Relaxed structures: Fm-3m Pd(100) on Pnma SrSnO3(010)

4 cells of Pd(100) on 1 of SrSnO3(010), with [01-1] along [001]; the film is strained by +3.8% and +3.8% in the plane and −6.0% along its normal. The learned potential PET-MAD placed the film on the substrate, for up to three pairs of terminations. DFT then relaxed up to 6 Å on each side of the interface, with the rest of the substrate held and the rest of the film rigid, and the same atoms of each slab alone.

The interface (O30Pd24Sn10Sr10), relaxed in r2SCAN+rVV10:
74
Lattice="5.7181 0 0 0 5.7189 0 0 0 43.2" pbc="T T F"
O 0.296 0.087 6.853
O 2.564 2.946 6.853
Sr 0.093 2.667 7.028
Sr 2.773 5.524 7.028
O 4.541 4.031 8.649
O 4.036 1.17 8.652
Sn 2.87 2.846 8.867
Sn 5.71 5.705 8.865
O 1.186 1.665 9.145
O 1.673 4.523 9.144
Sr 2.837 0.162 10.923
O 3.232 2.777 10.895
Sr 0.024 3.024 10.923
O 5.347 5.635 10.895
O 1.242 1.615 12.635
O 1.617 4.475 12.635
Sn 0 0 12.917
Sn 2.859 2.859 12.917
O 4.101 1.244 13.199
O 4.476 4.103 13.199
O 0.38 0.071 14.937
Sr 5.689 2.712 14.937
O 2.479 2.93 14.937
Sr 2.888 5.571 14.937
O 4.101 1.244 16.675
O 4.476 4.103 16.675
Sn 0 0 16.957
Sn 2.859 2.859 16.957
O 1.242 1.615 17.239
O 1.617 4.475 17.239
Sr 2.83 0.148 18.977
O 3.24 2.789 18.977
Sr 0.029 3.007 18.977
O 5.338 5.648 18.977
O 1.249 1.601 20.707
O 1.607 4.461 20.706
Sn 2.858 2.853 20.994
Sn 5.716 5.712 20.994
O 4.107 1.245 21.264
O 4.466 4.104 21.263
O 0.393 0.054 23.013
Sr 5.696 2.702 22.986
O 2.46 2.916 23.012
Sr 2.873 5.563 22.986
O 4.143 1.278 24.59
O 4.426 4.14 24.587
Sn 2.9 2.837 25.019
Sn 5.665 5.695 25.019
O 1.149 1.673 25.197
O 1.705 4.531 25.211
Pd 1.336 2.057 27.259
Pd 4.169 2.066 27.271
Pd 1.373 4.914 27.263
Pd 4.272 4.926 27.255
Pd 2.795 0.582 29.129
Pd 5.665 0.569 29.126
Pd 2.781 3.435 29.126
Pd 5.651 3.442 29.129
Pd 1.356 1.99 30.941
Pd 4.221 1.999 30.946
Pd 1.372 4.849 30.942
Pd 4.226 4.859 30.947
Pd 2.793 0.566 32.75
Pd 5.652 0.566 32.75
Pd 2.793 3.425 32.75
Pd 5.652 3.425 32.75
Pd 1.364 1.996 34.562
Pd 4.223 1.996 34.562
Pd 1.364 4.856 34.562
Pd 4.223 4.856 34.562
Pd 2.795 0.567 36.365
Pd 5.654 0.567 36.365
Pd 2.795 3.426 36.365
Pd 5.654 3.426 36.365

The strained slab of Fm-3m Pd(100) alone (Pd24), relaxed in r2SCAN+rVV10:
24
Lattice="5.7181 0 0 0 5.7189 0 0 0 22.4" pbc="T T F"
Pd 1.351 1.86 6.679
Pd 4.21 1.861 6.677
Pd 1.351 4.721 6.679
Pd 4.213 4.722 6.678
Pd 2.78 0.43 8.481
Pd 5.638 0.431 8.482
Pd 2.78 3.29 8.48
Pd 5.638 3.289 8.481
Pd 1.349 1.857 10.292
Pd 4.207 1.858 10.294
Pd 1.35 4.716 10.292
Pd 4.208 4.717 10.294
Pd 2.779 0.426 12.108
Pd 5.638 0.426 12.108
Pd 2.779 3.285 12.108
Pd 5.638 3.285 12.108
Pd 1.349 1.856 13.92
Pd 4.209 1.856 13.92
Pd 1.349 4.716 13.92
Pd 4.209 4.716 13.92
Pd 2.78 0.427 15.723
Pd 5.639 0.427 15.723
Pd 2.78 3.287 15.723
Pd 5.639 3.287 15.723

The interface (O30Pd24Sn10Sr10), relaxed in r2SCAN+rVV10:
74
Lattice="5.7181 0 0 0 5.7189 0 0 0 43.2" pbc="T T F"
O 1.213 1.623 6.646
O 1.645 4.479 6.66
Sn 2.814 2.834 6.898
Sn 0.049 5.696 6.901
O 4.166 1.301 7.1
O 4.414 4.16 7.1
Sr 5.685 2.729 8.822
Sr 2.895 5.586 8.823
O 0.363 0.06 8.896
O 2.499 2.912 8.895
O 4.093 1.233 10.617
O 4.484 4.094 10.613
Sn 5.715 0 10.908
Sn 2.863 2.859 10.909
O 1.242 1.615 11.184
O 1.617 4.475 11.184
Sr 2.83 0.148 12.922
O 3.24 2.789 12.922
Sr 0.029 3.007 12.922
O 5.338 5.648 12.922
O 1.242 1.615 14.66
O 1.617 4.475 14.66
Sn 0 0 14.943
Sn 2.859 2.859 14.943
O 4.101 1.244 15.225
O 4.476 4.103 15.225
O 0.38 0.071 16.963
Sr 5.689 2.712 16.963
O 2.479 2.93 16.963
Sr 2.888 5.571 16.963
O 4.101 1.244 18.701
O 4.476 4.103 18.701
Sn 0 0 18.983
Sn 2.859 2.859 18.983
O 1.242 1.615 19.265
O 1.617 4.475 19.265
Sr 2.835 0.143 20.985
O 3.227 2.785 20.999
Sr 0.024 3.002 20.985
O 5.35 5.644 20.999
O 1.248 1.601 22.752
O 1.611 4.46 22.752
Sn 2.87 2.847 23.027
Sn 5.707 5.707 23.027
O 4.096 1.229 23.239
O 4.481 4.089 23.239
Sr 0.059 2.702 24.866
Sr 2.8 5.562 24.865
O 0.301 0.077 25.057
O 2.559 2.936 25.057
Pd 5.711 0.032 27.26
Pd 2.874 2.892 27.26
Pd 2.874 0.064 27.638
Pd 5.712 2.923 27.638
Pd 1.429 1.482 29.316
Pd 4.296 1.484 29.317
Pd 1.438 4.342 29.316
Pd 4.289 4.343 29.317
Pd 0.004 0.05 31.138
Pd 2.864 0.053 31.122
Pd 0.003 2.912 31.122
Pd 2.863 2.91 31.138
Pd 1.434 1.481 32.939
Pd 4.293 1.481 32.939
Pd 1.434 4.34 32.939
Pd 4.293 4.34 32.939
Pd 0.004 0.052 34.75
Pd 2.864 0.052 34.75
Pd 0.004 2.911 34.75
Pd 2.864 2.911 34.75
Pd 1.435 1.482 36.553
Pd 4.294 1.482 36.553
Pd 1.435 4.342 36.553
Pd 4.294 4.342 36.553
